Relaxed structures from a DFT study of Nb on Mo's site beside a vacancy of S in free-standing monolayer 2H-MoS2

They can include metastable forms and reference structures, such as a clean host or a free molecule. Learned potentials proposed many of the starting structures, and made any amorphous part.

A slab (Mo35NbS71, charge +1), relaxed in HSE06:
107
Lattice="18.902 0 0 -9.451 16.3696 0 0 0 19" pbc="T T F"
S 0 1.875 7.924
S 3.173 1.851 7.924
S 15.729 1.85 7.925
S -1.61 4.557 7.913
S 1.61 4.557 7.912
S -7.863 15.425 7.929
S 7.862 15.424 7.929
S 6.31 1.83 7.974
S 9.451 1.828 7.982
S 12.592 1.83 7.975
S 4.739 4.559 7.975
S 7.88 4.554 7.987
S 11.021 4.553 7.987
S 14.163 4.558 7.976
S -3.16 7.279 7.969
S 0 7.275 7.956
S 3.16 7.28 7.968
S 6.305 7.277 7.985
S 9.451 7.277 7.993
S 12.597 7.276 7.985
S -4.724 9.998 7.981
S -1.575 10.003 7.969
S 1.575 10.003 7.969
S 4.724 9.998 7.981
S 7.877 9.997 7.988
S 11.025 9.997 7.988
S -6.281 12.711 7.971
S -3.145 12.731 7.973
S 0 12.733 7.971
S 3.145 12.731 7.973
S 6.28 12.711 7.971
S 9.451 12.727 7.995
S -4.712 15.466 7.963
S -1.569 15.465 7.971
S 1.569 15.465 7.972
S 4.712 15.466 7.964
Mo -1.592 2.755 9.436
Mo 1.592 2.755 9.435
Nb 0 0.041 9.457
Mo 3.142 0.026 9.483
Mo 6.306 0.006 9.516
Mo 9.451 0.004 9.525
Mo 12.596 0.006 9.517
Mo 15.76 0.026 9.484
Mo 4.724 2.737 9.516
Mo 7.875 2.734 9.531
Mo 11.027 2.734 9.532
Mo 14.177 2.737 9.517
Mo 0 5.424 9.471
Mo -3.149 5.46 9.514
Mo 3.149 5.46 9.514
Mo 6.303 5.46 9.534
Mo 9.451 5.459 9.539
Mo 12.598 5.46 9.534
Mo -4.724 8.182 9.529
Mo -1.576 8.178 9.511
Mo 1.576 8.178 9.511
Mo 4.724 8.182 9.529
Mo 7.873 8.185 9.539
Mo 11.029 8.185 9.539
Mo -6.298 10.906 9.531
Mo -3.145 10.911 9.523
Mo 0 10.911 9.518
Mo 3.145 10.911 9.523
Mo 6.298 10.906 9.532
Mo 9.451 10.915 9.537
Mo -7.832 13.619 9.522
Mo -4.722 13.647 9.517
Mo -1.574 13.645 9.52
Mo 1.573 13.645 9.52
Mo 4.721 13.647 9.517
Mo 7.832 13.619 9.522
S 3.093 1.834 11.023
S 15.809 1.834 11.024
S -1.549 4.506 11.025
S 1.549 4.505 11.025
S 0 7.24 11.041
S -7.869 15.487 11.04
S -4.738 15.482 11.049
S 4.737 15.482 11.05
S 7.869 15.486 11.041
S 6.292 1.82 11.07
S 9.451 1.82 11.078
S 12.609 1.82 11.07
S 4.719 4.55 11.069
S 7.874 4.547 11.085
S 11.028 4.547 11.086
S 14.183 4.55 11.07
S -3.14 7.27 11.069
S 3.14 7.27 11.069
S 6.295 7.275 11.085
S 9.451 7.277 11.088
S 12.607 7.276 11.085
S -4.715 10.001 11.076
S -1.569 9.995 11.066
S 1.569 9.995 11.066
S 4.715 10.001 11.076
S 7.872 10.004 11.085
S 11.03 10.004 11.085
S -6.276 12.727 11.076
S -3.146 12.736 11.067
S 0 12.731 11.067
S 3.146 12.736 11.067
S 6.276 12.727 11.076
S 9.451 12.745 11.059
S -1.577 15.463 11.07
S 1.576 15.463 11.07

A slab (Mo35NbS71, net moment 1 μB), relaxed in HSE06:
107
Lattice="18.902 0 0 -9.451 16.3696 0 0 0 19" pbc="T T F"
S 3.168 1.844 7.929
S 15.734 1.844 7.93
S 0 1.854 7.938
S -1.608 4.552 7.919
S 1.607 4.552 7.918
S -7.859 15.422 7.909
S 7.859 15.422 7.909
S 6.308 1.827 7.979
S 9.452 1.825 7.989
S 12.595 1.827 7.98
S 4.736 4.556 7.981
S 7.879 4.552 7.993
S 11.023 4.552 7.993
S 14.165 4.556 7.982
S -3.159 7.278 7.975
S 0 7.274 7.962
S 3.158 7.279 7.974
S 6.305 7.278 7.991
S 9.451 7.277 7.997
S 12.597 7.277 7.992
S -4.726 10 7.985
S -1.577 10.003 7.976
S 1.576 10.003 7.975
S 4.726 10 7.985
S 7.876 10 7.991
S 11.026 10 7.991
S -6.296 12.718 7.976
S -3.149 12.73 7.978
S 0 12.732 7.978
S 3.149 12.73 7.978
S 6.296 12.718 7.976
S 9.451 12.722 7.984
S -4.718 15.461 7.966
S -1.572 15.462 7.978
S 1.572 15.462 7.979
S 4.717 15.461 7.967
Mo -1.585 2.752 9.44
Mo 1.585 2.752 9.438
Nb 9.451 16.356 9.449
Mo 3.141 0.024 9.485
Mo 6.301 0.004 9.521
Mo 9.451 0.001 9.53
Mo 12.601 0.004 9.522
Mo 15.761 0.024 9.486
Mo 4.722 2.733 9.519
Mo 7.874 2.731 9.536
Mo 11.028 2.731 9.537
Mo 14.18 2.733 9.52
Mo 0 5.423 9.477
Mo -3.147 5.457 9.519
Mo 3.147 5.457 9.518
Mo 6.301 5.459 9.538
Mo 9.451 5.458 9.544
Mo 12.601 5.46 9.539
Mo -4.723 8.183 9.534
Mo -1.576 8.177 9.517
Mo 1.576 8.177 9.517
Mo 4.723 8.183 9.533
Mo 7.875 8.186 9.542
Mo 11.027 8.186 9.543
Mo -6.296 10.911 9.534
Mo -3.148 10.911 9.528
Mo 0 10.909 9.523
Mo 3.148 10.911 9.528
Mo 6.296 10.911 9.534
Mo 9.451 10.911 9.536
Mo -7.868 13.634 9.519
Mo -4.728 13.642 9.52
Mo -1.576 13.642 9.525
Mo 1.576 13.642 9.525
Mo 4.728 13.643 9.521
Mo 7.868 13.633 9.519
S 3.089 1.828 11.026
S 15.813 1.827 11.028
S -1.547 4.503 11.032
S 1.547 4.502 11.031
S 0 7.239 11.045
S 6.289 1.818 11.074
S 9.451 1.817 11.082
S 12.613 1.818 11.075
S 4.716 4.546 11.072
S 7.873 4.547 11.088
S 11.029 4.547 11.089
S 14.185 4.546 11.074
S -3.14 7.269 11.073
S 3.14 7.269 11.072
S 6.295 7.277 11.087
S 9.451 7.278 11.091
S 12.606 7.277 11.088
S -4.719 10.004 11.081
S -1.571 9.994 11.07
S 1.571 9.994 11.07
S 4.719 10.003 11.08
S 7.873 10.008 11.086
S 11.029 10.009 11.086
S -6.297 12.737 11.074
S -3.153 12.736 11.072
S 0 12.73 11.071
S 3.153 12.736 11.072
S 6.298 12.737 11.074
S 9.451 12.742 11.068
S -7.872 15.486 11.055
S -4.746 15.478 11.051
S -1.58 15.461 11.073
S 1.58 15.461 11.073
S 4.746 15.478 11.052
S 7.873 15.485 11.055

A slab (Mo35NbS71, charge +2, net moment 1 μB), relaxed in HSE06:
107
Lattice="18.902 0 0 -9.451 16.3696 0 0 0 19" pbc="T T F"
S 0.001 1.883 7.93
S 3.177 1.852 7.917
S 15.726 1.853 7.912
S -1.614 4.563 7.91
S 1.616 4.564 7.912
S -7.855 15.414 7.915
S 7.858 15.414 7.912
S 6.309 1.832 7.976
S 9.449 1.829 7.983
S 12.59 1.832 7.969
S 4.741 4.561 7.981
S 7.879 4.556 7.992
S 11.02 4.558 7.989
S 14.161 4.562 7.974
S -3.162 7.282 7.97
S 0.001 7.275 7.959
S 3.161 7.28 7.974
S 6.306 7.278 7.992
S 9.45 7.278 7.998
S 12.594 7.278 7.989
S -4.725 9.996 7.982
S -1.577 10.001 7.971
S 1.576 10.001 7.971
S 4.725 9.995 7.982
S 7.877 9.995 7.989
S 11.025 9.996 7.988
S -6.278 12.705 7.967
S -3.145 12.728 7.97
S -0.001 12.731 7.969
S 3.143 12.727 7.968
S 6.278 12.704 7.964
S 9.452 12.722 7.986
S -4.709 15.463 7.958
S -1.571 15.464 7.97
S 1.567 15.464 7.967
S 4.71 15.463 7.952
Nb -0.001 0.034 9.426
Mo 1.597 2.76 9.428
Mo 17.306 2.758 9.426
Mo 3.143 0.024 9.471
Mo 6.305 0.007 9.512
Mo 9.449 0.002 9.52
Mo 12.597 0.005 9.506
Mo 15.759 0.025 9.465
Mo 4.722 2.734 9.516
Mo 7.877 2.733 9.533
Mo 11.026 2.736 9.529
Mo 14.176 2.734 9.509
Mo -0.001 5.422 9.47
Mo -3.152 5.463 9.513
Mo 3.152 5.461 9.517
Mo 6.303 5.463 9.539
Mo 9.449 5.459 9.543
Mo 12.599 5.46 9.534
Mo -1.575 8.177 9.512
Mo 1.576 8.18 9.513
Mo 4.724 8.182 9.533
Mo 7.875 8.186 9.543
Mo 11.028 8.188 9.542
Mo 14.175 8.182 9.53
Mo -3.147 10.913 9.521
Mo -0.001 10.909 9.516
Mo 3.147 10.911 9.521
Mo 6.298 10.906 9.53
Mo 9.45 10.916 9.533
Mo 12.604 10.904 9.53
Mo -7.832 13.618 9.511
Mo -4.722 13.644 9.511
Mo -1.573 13.643 9.516
Mo 1.573 13.645 9.514
Mo 4.72 13.645 9.507
Mo 7.832 13.617 9.509
S 3.088 1.829 11.016
S 15.81 1.83 11.01
S -1.551 4.502 11.018
S 1.548 4.503 11.021
S 0 7.238 11.04
S -7.872 15.489 11.022
S -4.741 15.481 11.04
S 4.741 15.482 11.034
S 7.87 15.489 11.019
S 6.291 1.818 11.066
S 9.453 1.817 11.073
S 12.611 1.817 11.06
S 4.718 4.547 11.069
S 7.874 4.546 11.087
S 11.028 4.546 11.083
S 14.183 4.546 11.063
S -3.141 7.271 11.067
S 3.139 7.272 11.07
S 6.296 7.278 11.088
S 9.451 7.278 11.09
S 12.606 7.276 11.085
S -4.716 10.002 11.075
S -1.57 9.995 11.063
S 1.57 9.997 11.063
S 4.716 10.004 11.076
S 7.873 10.009 11.085
S 11.028 10.008 11.085
S -6.279 12.729 11.069
S -3.147 12.737 11.063
S 0.001 12.732 11.061
S 3.147 12.738 11.06
S 6.277 12.731 11.067
S 9.45 12.749 11.051
S -1.577 15.461 11.063
S 1.579 15.462 11.06

A slab (Mo35NbS71, charge -1), relaxed in r2SCAN+rVV10:
107
Lattice="19.0338 0 0 -9.5169 16.4837 0 0 0 19" pbc="T T F"
S 0 1.865 7.855
S -1.604 4.579 7.94
S 1.603 4.58 7.94
S -7.922 15.544 7.944
S 7.922 15.545 7.944
S 3.17 1.849 7.955
S 6.345 1.837 8.014
S 9.517 1.836 8.028
S 12.689 1.838 8.014
S 15.863 1.849 7.955
S 4.763 4.583 8.011
S 7.931 4.58 8.032
S 11.102 4.58 8.032
S 14.27 4.583 8.01
S -3.178 7.327 8.008
S 0 7.339 7.986
S 3.177 7.327 8.008
S 6.346 7.326 8.03
S 9.517 7.326 8.037
S 12.687 7.326 8.03
S -4.759 10.07 8.023
S -1.588 10.077 8.011
S 1.588 10.077 8.011
S 4.758 10.07 8.023
S 7.93 10.071 8.031
S 11.103 10.071 8.031
S -6.343 12.812 8.014
S -3.171 12.819 8.015
S 0 12.822 8.015
S 3.171 12.819 8.015
S 6.343 12.812 8.013
S 9.517 12.815 8.017
S -4.748 15.565 7.997
S -1.583 15.57 8.016
S 1.582 15.57 8.015
S 4.748 15.566 7.997
Mo -1.531 2.743 9.45
Mo 3.161 0.018 9.518
Mo 15.873 0.018 9.519
Nb 0 0.066 9.479
Mo 1.531 2.743 9.45
Mo -3.16 5.484 9.549
Mo 0 5.472 9.503
Mo 3.16 5.484 9.549
Mo 6.341 0.002 9.563
Mo 9.517 0 9.575
Mo 12.693 0.002 9.563
Mo 4.737 2.749 9.552
Mo 7.924 2.746 9.581
Mo 11.11 2.746 9.581
Mo 14.296 2.75 9.551
Mo 6.338 5.493 9.581
Mo 9.517 5.493 9.59
Mo 12.696 5.492 9.581
Mo -4.752 8.237 9.578
Mo -1.585 8.236 9.557
Mo 1.584 8.236 9.557
Mo 4.751 8.238 9.578
Mo 7.928 8.242 9.589
Mo 11.105 8.242 9.589
Mo -6.34 10.99 9.58
Mo -3.17 10.988 9.573
Mo 0 10.988 9.568
Mo 3.17 10.989 9.573
Mo 6.34 10.99 9.58
Mo 9.517 10.992 9.582
Mo -7.93 13.739 9.559
Mo -4.761 13.74 9.564
Mo -1.587 13.737 9.57
Mo 1.586 13.737 9.57
Mo 4.76 13.74 9.564
Mo 7.93 13.739 9.558
S 3.064 1.837 11.058
S 6.314 1.83 11.122
S 9.517 1.829 11.134
S 12.719 1.83 11.121
S 15.97 1.838 11.058
S -1.529 4.508 11.064
S 1.528 4.508 11.064
S 4.732 4.568 11.118
S 7.922 4.574 11.14
S 11.111 4.574 11.14
S 14.301 4.568 11.118
S -3.153 7.305 11.119
S 0 7.29 11.09
S 3.153 7.305 11.119
S 6.334 7.323 11.139
S 9.517 7.326 11.145
S 12.699 7.323 11.139
S -4.751 10.072 11.133
S -1.582 10.063 11.121
S 1.582 10.063 11.121
S 4.751 10.072 11.133
S 7.927 10.081 11.139
S 11.106 10.08 11.139
S -6.348 12.835 11.124
S -3.176 12.826 11.124
S 0 12.819 11.125
S 3.176 12.826 11.124
S 6.347 12.836 11.124
S 9.516 12.841 11.121
S -7.94 15.621 11.092
S -4.783 15.587 11.101
S -1.594 15.57 11.125
S 1.594 15.57 11.125
S 4.783 15.587 11.101
S 7.94 15.622 11.092

A slab (Mo35NbS71, charge -1), relaxed in HSE06:
107
Lattice="18.902 0 0 -9.451 16.3696 0 0 0 19" pbc="T T F"
S 0 1.853 7.862
S -1.594 4.546 7.946
S 1.594 4.546 7.946
S -7.866 15.435 7.949
S 7.866 15.435 7.949
S 3.149 1.838 7.963
S 6.302 1.826 8.021
S 9.451 1.825 8.036
S 12.6 1.826 8.022
S 15.753 1.838 7.963
S 7.877 4.55 8.04
S 11.025 4.55 8.041
S 4.732 4.553 8.018
S 14.17 4.553 8.019
S -3.156 7.277 8.015
S 0 7.289 7.991
S 3.156 7.277 8.014
S 6.303 7.276 8.038
S 9.451 7.275 8.046
S 12.599 7.276 8.038
S -4.726 10.001 8.031
S -1.577 10.008 8.018
S 1.577 10.008 8.018
S 4.726 10.001 8.031
S 7.876 10.001 8.04
S 11.026 10.001 8.04
S -6.299 12.722 8.021
S -3.149 12.731 8.022
S 0 12.734 8.023
S 3.149 12.731 8.022
S 6.299 12.722 8.021
S 9.451 12.725 8.025
S -4.715 15.458 8.003
S -1.571 15.463 8.023
S 1.571 15.463 8.023
S 4.714 15.458 8.004
Mo -1.52 2.726 9.449
Mo 1.52 2.726 9.448
Mo 3.14 0.02 9.517
Mo 15.761 0.02 9.517
Nb 0 0.062 9.476
Mo -3.139 5.446 9.548
Mo 0 5.435 9.499
Mo 3.138 5.446 9.548
Mo 6.297 0.003 9.562
Mo 9.451 0.001 9.575
Mo 12.604 0.003 9.563
Mo 4.705 2.732 9.551
Mo 7.869 2.728 9.582
Mo 11.033 2.728 9.582
Mo 14.197 2.732 9.551
Mo 6.295 5.455 9.581
Mo 9.451 5.456 9.591
Mo 12.607 5.456 9.581
Mo -4.719 8.181 9.578
Mo -1.574 8.18 9.554
Mo 1.573 8.18 9.554
Mo 4.719 8.181 9.578
Mo 7.873 8.185 9.59
Mo 11.028 8.185 9.59
Mo -6.296 10.914 9.58
Mo -3.148 10.913 9.572
Mo 0 10.912 9.566
Mo 3.148 10.913 9.572
Mo 6.296 10.914 9.58
Mo 9.451 10.916 9.582
Mo -7.875 13.642 9.557
Mo -4.728 13.645 9.562
Mo -1.576 13.643 9.57
Mo 1.575 13.643 9.57
Mo 4.727 13.645 9.563
Mo 7.875 13.642 9.557
S 3.044 1.826 11.048
S 15.858 1.826 11.049
S 6.271 1.818 11.113
S 9.451 1.817 11.126
S 12.631 1.818 11.113
S -1.517 4.478 11.054
S 1.517 4.478 11.054
S 4.699 4.538 11.11
S 7.867 4.543 11.133
S 11.035 4.543 11.133
S 14.202 4.538 11.11
S 0 7.238 11.079
S -3.131 7.255 11.109
S 3.13 7.255 11.109
S 6.29 7.273 11.131
S 9.451 7.276 11.138
S 12.612 7.273 11.131
S -4.718 10.003 11.124
S -1.571 9.993 11.111
S 1.571 9.993 11.111
S 4.717 10.003 11.124
S 7.872 10.011 11.132
S 11.029 10.011 11.132
S -6.304 12.747 11.115
S -3.155 12.738 11.115
S 0 12.731 11.116
S 3.154 12.738 11.115
S 6.304 12.747 11.115
S 9.451 12.753 11.112
S -7.883 15.512 11.083
S -4.751 15.481 11.091
S -1.583 15.463 11.116
S 1.583 15.463 11.116
S 4.751 15.481 11.091
S 7.883 15.512 11.083

A slab (Mo35NbS71, charge -2, net moment 1 μB), relaxed in r2SCAN+rVV10:
107
Lattice="19.0338 0 0 -9.5169 16.4837 0 0 0 19" pbc="T T F"
S -0.001 1.883 7.848
S 3.211 1.829 7.928
S 15.822 1.829 7.928
S -1.597 4.609 7.93
S 1.596 4.609 7.93
S 6.36 1.83 8.009
S 9.517 1.831 8.029
S 12.674 1.829 8.01
S 4.767 4.585 8.006
S 7.934 4.581 8.034
S 11.099 4.581 8.034
S 14.266 4.585 8.006
S -3.178 7.337 8.011
S -0.001 7.346 7.993
S 3.177 7.337 8.011
S 6.347 7.332 8.037
S 9.516 7.332 8.047
S 12.686 7.332 8.037
S -4.76 10.076 8.036
S -1.588 10.08 8.023
S 1.587 10.08 8.023
S 4.759 10.076 8.036
S 7.931 10.079 8.046
S 11.102 10.079 8.046
S -6.346 12.817 8.027
S -3.169 12.816 8.025
S 0 12.818 8.026
S 3.168 12.816 8.025
S 6.345 12.817 8.027
S 9.516 12.824 8.035
S -7.929 15.553 7.96
S -4.739 15.555 7.997
S -1.579 15.562 8.02
S 1.578 15.562 8.02
S 4.739 15.555 7.998
S 7.928 15.553 7.96
Mo 1.597 2.723 9.41
Mo 17.437 2.725 9.409
Mo 3.176 0.014 9.517
Mo 15.857 0.013 9.518
Nb 0 0.105 9.497
Mo 4.751 2.739 9.54
Mo 14.282 2.74 9.54
Mo -3.162 5.488 9.539
Mo -0.001 5.482 9.506
Mo 3.161 5.488 9.539
Mo 7.928 2.744 9.582
Mo 11.105 2.744 9.582
Mo 6.34 5.492 9.58
Mo 9.516 5.494 9.594
Mo 12.693 5.492 9.58
Mo -4.752 8.241 9.586
Mo -1.584 8.241 9.565
Mo 1.583 8.241 9.565
Mo 4.751 8.241 9.586
Mo 7.928 8.246 9.6
Mo 11.105 8.246 9.6
Mo -6.34 10.996 9.594
Mo -3.169 10.99 9.586
Mo 0 10.988 9.581
Mo 3.168 10.99 9.586
Mo 6.339 10.996 9.594
Mo 9.517 11 9.599
Mo -7.93 13.748 9.572
Mo -4.755 13.739 9.573
Mo -1.585 13.735 9.58
Mo 1.584 13.735 9.58
Mo 4.754 13.739 9.573
Mo 7.929 13.748 9.572
Mo -3.169 16.481 9.565
Mo 0 16.48 9.58
Mo 3.168 16.481 9.565
S -1.542 4.486 11.041
S 1.542 4.486 11.04
S 3.081 1.83 11.058
S 6.319 1.828 11.12
S 9.516 1.827 11.137
S 12.714 1.828 11.12
S 15.951 1.831 11.058
S 4.73 4.562 11.107
S 7.921 4.573 11.141
S 11.112 4.573 11.141
S 14.303 4.562 11.107
S -3.153 7.3 11.121
S -0.001 7.288 11.097
S 3.152 7.3 11.121
S 6.332 7.319 11.143
S 12.7 7.32 11.144
S -4.751 10.073 11.144
S -1.582 10.063 11.134
S 1.581 10.062 11.134
S 4.75 10.072 11.144
S -6.346 12.844 11.136
S -3.174 12.826 11.136
S -0.001 12.819 11.137
S 3.173 12.826 11.136
S 6.345 12.843 11.137
S 9.516 12.853 11.136
S -7.936 15.641 11.103
S -4.776 15.587 11.104
S -1.592 15.569 11.131
S 1.591 15.569 11.132
S 4.776 15.587 11.105
S 7.936 15.64 11.103
S 9.516 7.326 11.152
S 7.927 10.084 11.152
S 11.106 10.084 11.152

A slab (Mo35NbS71, charge -2, net moment 1 μB), relaxed in HSE06:
107
Lattice="18.902 0 0 -9.451 16.3696 0 0 0 19" pbc="T T F"
S 3.192 1.815 7.936
S 15.71 1.815 7.935
S 0 1.869 7.857
S -1.585 4.581 7.937
S 1.586 4.581 7.938
S 6.317 1.816 8.018
S 9.451 1.818 8.037
S 12.585 1.816 8.018
S 7.88 4.549 8.041
S 11.022 4.549 8.041
S 4.735 4.553 8.015
S 14.167 4.553 8.014
S -3.156 7.288 8.018
S 0 7.296 8.001
S 3.156 7.288 8.018
S 6.304 7.281 8.045
S 12.598 7.281 8.044
S -4.727 10.006 8.043
S -1.576 10.011 8.031
S 1.576 10.011 8.031
S 4.727 10.006 8.043
S -6.301 12.727 8.034
S -3.146 12.727 8.033
S 0 12.73 8.034
S 3.146 12.727 8.033
S 6.301 12.727 8.034
S 9.451 12.732 8.043
S -7.873 15.442 7.966
S -4.706 15.447 8.006
S 4.706 15.447 8.006
S 7.873 15.442 7.966
S -1.567 15.454 8.028
S 1.567 15.454 8.028
S 9.451 7.28 8.054
S 7.877 10.007 8.053
S 11.025 10.007 8.053
Mo 1.59 2.707 9.409
Mo 17.312 2.708 9.408
Mo 3.155 0.012 9.518
Mo 15.747 0.012 9.518
Nb 0 0.098 9.495
Mo 4.72 2.721 9.541
Mo 14.182 2.721 9.54
Mo 0 5.447 9.507
Mo -3.141 5.452 9.538
Mo 3.141 5.452 9.539
Mo 7.874 2.725 9.582
Mo 11.028 2.725 9.581
Mo 6.297 5.454 9.58
Mo 9.451 5.455 9.593
Mo 12.605 5.454 9.58
Mo -4.719 8.184 9.585
Mo -1.573 8.184 9.565
Mo 1.573 8.184 9.565
Mo 4.719 8.184 9.585
Mo 7.874 8.187 9.599
Mo 11.028 8.187 9.598
Mo -6.297 10.918 9.593
Mo -3.147 10.913 9.585
Mo 0 10.912 9.581
Mo 3.147 10.913 9.585
Mo 6.297 10.918 9.593
Mo 9.451 10.921 9.597
Mo -7.874 13.649 9.571
Mo -4.722 13.643 9.572
Mo -1.573 13.639 9.58
Mo 1.573 13.639 9.58
Mo 4.722 13.643 9.572
Mo 7.875 13.649 9.571
Mo -3.146 16.367 9.565
Mo 0 16.366 9.58
Mo 3.146 16.367 9.565
S 15.839 1.818 11.05
S -1.534 4.458 11.032
S 1.533 4.458 11.033
S 3.063 1.817 11.051
S 6.276 1.815 11.112
S 9.451 1.814 11.128
S 12.626 1.816 11.112
S 4.698 4.531 11.099
S 7.867 4.541 11.132
S 11.036 4.541 11.132
S 14.204 4.531 11.098
S -3.132 7.25 11.112
S 0 7.239 11.09
S 3.132 7.25 11.112
S 6.289 7.268 11.135
S 9.451 7.274 11.143
S 12.613 7.268 11.134
S -4.718 10.002 11.135
S -1.571 9.993 11.125
S 1.571 9.993 11.125
S 4.718 10.002 11.135
S 7.872 10.012 11.143
S 11.03 10.012 11.143
S -3.152 12.737 11.127
S 0 12.73 11.128
S 3.152 12.737 11.127
S -6.302 12.753 11.127
S 6.302 12.753 11.127
S 9.451 12.761 11.126
S -7.879 15.528 11.095
S -4.743 15.478 11.096
S -1.581 15.461 11.123
S 1.581 15.461 11.123
S 4.744 15.479 11.096
S 7.879 15.528 11.095

A slab (Mo35NbS71, charge +1, net moment 2 μB), relaxed in rev-vdW-DF2:
107
Lattice="19.0201 0 0 -9.5101 16.4719 0 0 0 19" pbc="T T F"
S 0.001 1.882 7.892
S 3.191 1.857 7.901
S 15.83 1.857 7.9
S -1.616 4.588 7.891
S 1.617 4.588 7.892
S 0 7.325 7.936
S -7.911 15.52 7.893
S 7.911 15.519 7.893
S -4.74 15.559 7.938
S 4.74 15.558 7.938
S 6.346 1.84 7.952
S 9.51 1.84 7.963
S 12.674 1.84 7.952
S 4.766 4.587 7.957
S 7.93 4.582 7.968
S 11.091 4.582 7.968
S 14.254 4.587 7.956
S -3.18 7.325 7.95
S 3.18 7.325 7.951
S 6.344 7.322 7.967
S 9.51 7.324 7.975
S 12.677 7.322 7.967
S -4.754 10.063 7.963
S -1.584 10.065 7.951
S 1.585 10.064 7.951
S 4.755 10.063 7.963
S 7.927 10.06 7.969
S 11.093 10.061 7.969
S -6.328 12.794 7.951
S -3.167 12.807 7.953
S 0 12.812 7.953
S 3.167 12.807 7.953
S 6.328 12.794 7.951
S 9.51 12.806 7.963
S -1.578 15.559 7.951
S 1.578 15.559 7.951
Nb 0.001 0.03 9.435
Mo -1.589 2.766 9.427
Mo 1.59 2.766 9.428
Mo 3.158 0.02 9.471
Mo 6.346 0.004 9.514
Mo 9.51 0.005 9.525
Mo 12.675 0.004 9.513
Mo 15.862 0.02 9.471
Mo 7.921 2.749 9.532
Mo 11.099 2.749 9.531
Mo 4.753 2.753 9.515
Mo 14.268 2.753 9.514
Mo -3.165 5.493 9.514
Mo 0 5.463 9.467
Mo 3.165 5.493 9.515
Mo 6.343 5.493 9.536
Mo 9.51 5.495 9.541
Mo 12.677 5.493 9.535
Mo -4.753 8.236 9.531
Mo -1.587 8.228 9.514
Mo 1.587 8.228 9.514
Mo 4.753 8.236 9.531
Mo 7.921 8.236 9.541
Mo 11.1 8.236 9.541
Mo -3.163 10.978 9.525
Mo 0 10.98 9.52
Mo 3.164 10.978 9.525
Mo 6.34 10.976 9.531
Mo 9.51 10.989 9.534
Mo 12.68 10.976 9.531
Mo -7.901 13.715 9.515
Mo -4.754 13.733 9.515
Mo -1.587 13.727 9.52
Mo 1.587 13.727 9.52
Mo 4.754 13.733 9.515
Mo 7.901 13.715 9.514
S 3.101 1.843 11.035
S 15.92 1.843 11.034
S -1.552 4.525 11.041
S 1.553 4.525 11.042
S 6.328 1.829 11.089
S 9.511 1.831 11.097
S 12.693 1.829 11.088
S 4.745 4.576 11.089
S 7.924 4.574 11.106
S 11.097 4.574 11.106
S 14.275 4.575 11.088
S -3.16 7.314 11.09
S 0 7.284 11.063
S 3.16 7.314 11.091
S 6.334 7.321 11.107
S 9.51 7.324 11.109
S 12.687 7.321 11.106
S -4.747 10.067 11.097
S -1.579 10.056 11.088
S 1.579 10.057 11.088
S 4.747 10.067 11.097
S 7.924 10.07 11.104
S 11.096 10.07 11.104
S -6.329 12.815 11.09
S -3.171 12.816 11.088
S 0 12.812 11.087
S 3.171 12.816 11.087
S 6.329 12.816 11.09
S 9.51 12.829 11.081
S -7.927 15.592 11.052
S -4.774 15.58 11.063
S -1.587 15.559 11.089
S 1.588 15.559 11.088
S 4.774 15.58 11.063
S 7.927 15.592 11.051

A slab (Mo35NbS71, net moment 1 μB), relaxed in rev-vdW-DF2:
107
Lattice="19.0201 0 0 -9.5101 16.4719 0 0 0 19" pbc="T T F"
S -0.003 1.863 7.888
S 3.184 1.851 7.905
S 15.836 1.852 7.91
S -1.615 4.581 7.896
S 1.613 4.581 7.893
S 0 7.323 7.939
S -7.915 15.526 7.896
S 7.913 15.526 7.898
S -4.747 15.556 7.943
S 4.747 15.557 7.949
S 6.345 1.838 7.958
S 9.512 1.836 7.97
S 12.677 1.839 7.963
S 4.765 4.582 7.958
S 7.929 4.58 7.973
S 11.093 4.58 7.975
S 14.256 4.582 7.963
S -3.178 7.322 7.956
S 3.178 7.323 7.952
S 6.344 7.323 7.97
S 9.51 7.322 7.978
S 12.676 7.322 7.973
S -4.756 10.062 7.966
S -1.587 10.066 7.955
S 1.587 10.067 7.955
S 4.756 10.064 7.965
S 7.926 10.064 7.972
S 11.094 10.063 7.973
S -6.338 12.8 7.957
S -3.169 12.809 7.957
S 0.001 12.812 7.958
S 3.17 12.811 7.959
S 6.337 12.801 7.958
S 9.509 12.806 7.966
S -1.581 15.559 7.958
S 1.583 15.56 7.961
Mo -1.577 2.761 9.434
Mo 1.577 2.76 9.428
Nb 0 0.011 9.46
Mo 3.16 0.02 9.48
Mo 6.338 0.003 9.52
Mo 9.51 0.001 9.531
Mo 12.682 0.004 9.525
Mo 15.861 0.021 9.485
Mo 4.748 2.748 9.516
Mo 7.922 2.747 9.536
Mo 11.098 2.748 9.539
Mo 14.273 2.749 9.523
Mo -3.164 5.49 9.52
Mo 0 5.459 9.471
Mo 3.164 5.49 9.514
Mo 6.339 5.493 9.537
Mo 9.51 5.492 9.545
Mo 12.681 5.493 9.541
Mo -4.752 8.234 9.535
Mo -1.585 8.229 9.516
Mo 1.585 8.228 9.515
Mo 4.752 8.234 9.533
Mo 7.923 8.237 9.543
Mo 11.096 8.237 9.545
Mo -6.337 10.98 9.535
Mo -3.168 10.98 9.528
Mo 0 10.978 9.523
Mo 3.168 10.98 9.528
Mo 6.336 10.98 9.535
Mo 9.51 10.982 9.539
Mo -7.915 13.722 9.521
Mo -4.757 13.729 9.52
Mo -1.585 13.727 9.525
Mo 1.585 13.727 9.526
Mo 4.758 13.729 9.523
Mo 7.915 13.722 9.522
S 3.094 1.838 11.038
S 15.927 1.839 11.045
S -1.55 4.524 11.046
S 1.552 4.522 11.042
S 6.324 1.828 11.092
S 9.509 1.828 11.103
S 12.695 1.829 11.096
S 4.742 4.572 11.089
S 7.92 4.574 11.108
S 11.099 4.575 11.111
S 14.278 4.573 11.095
S -3.157 7.313 11.093
S 0.001 7.283 11.065
S 3.158 7.312 11.09
S 6.333 7.321 11.106
S 9.509 7.323 11.112
S 12.686 7.323 11.109
S -4.748 10.067 11.101
S -1.581 10.057 11.09
S 1.581 10.056 11.089
S 4.748 10.066 11.1
S 7.922 10.072 11.107
S 11.098 10.072 11.108
S -6.336 12.818 11.095
S -3.172 12.815 11.092
S -0.001 12.809 11.092
S 3.172 12.815 11.093
S 6.336 12.817 11.096
S 9.51 12.824 11.09
S -7.923 15.589 11.072
S -4.777 15.575 11.072
S -1.591 15.557 11.093
S 1.59 15.557 11.095
S 4.777 15.575 11.076
S 7.927 15.587 11.075
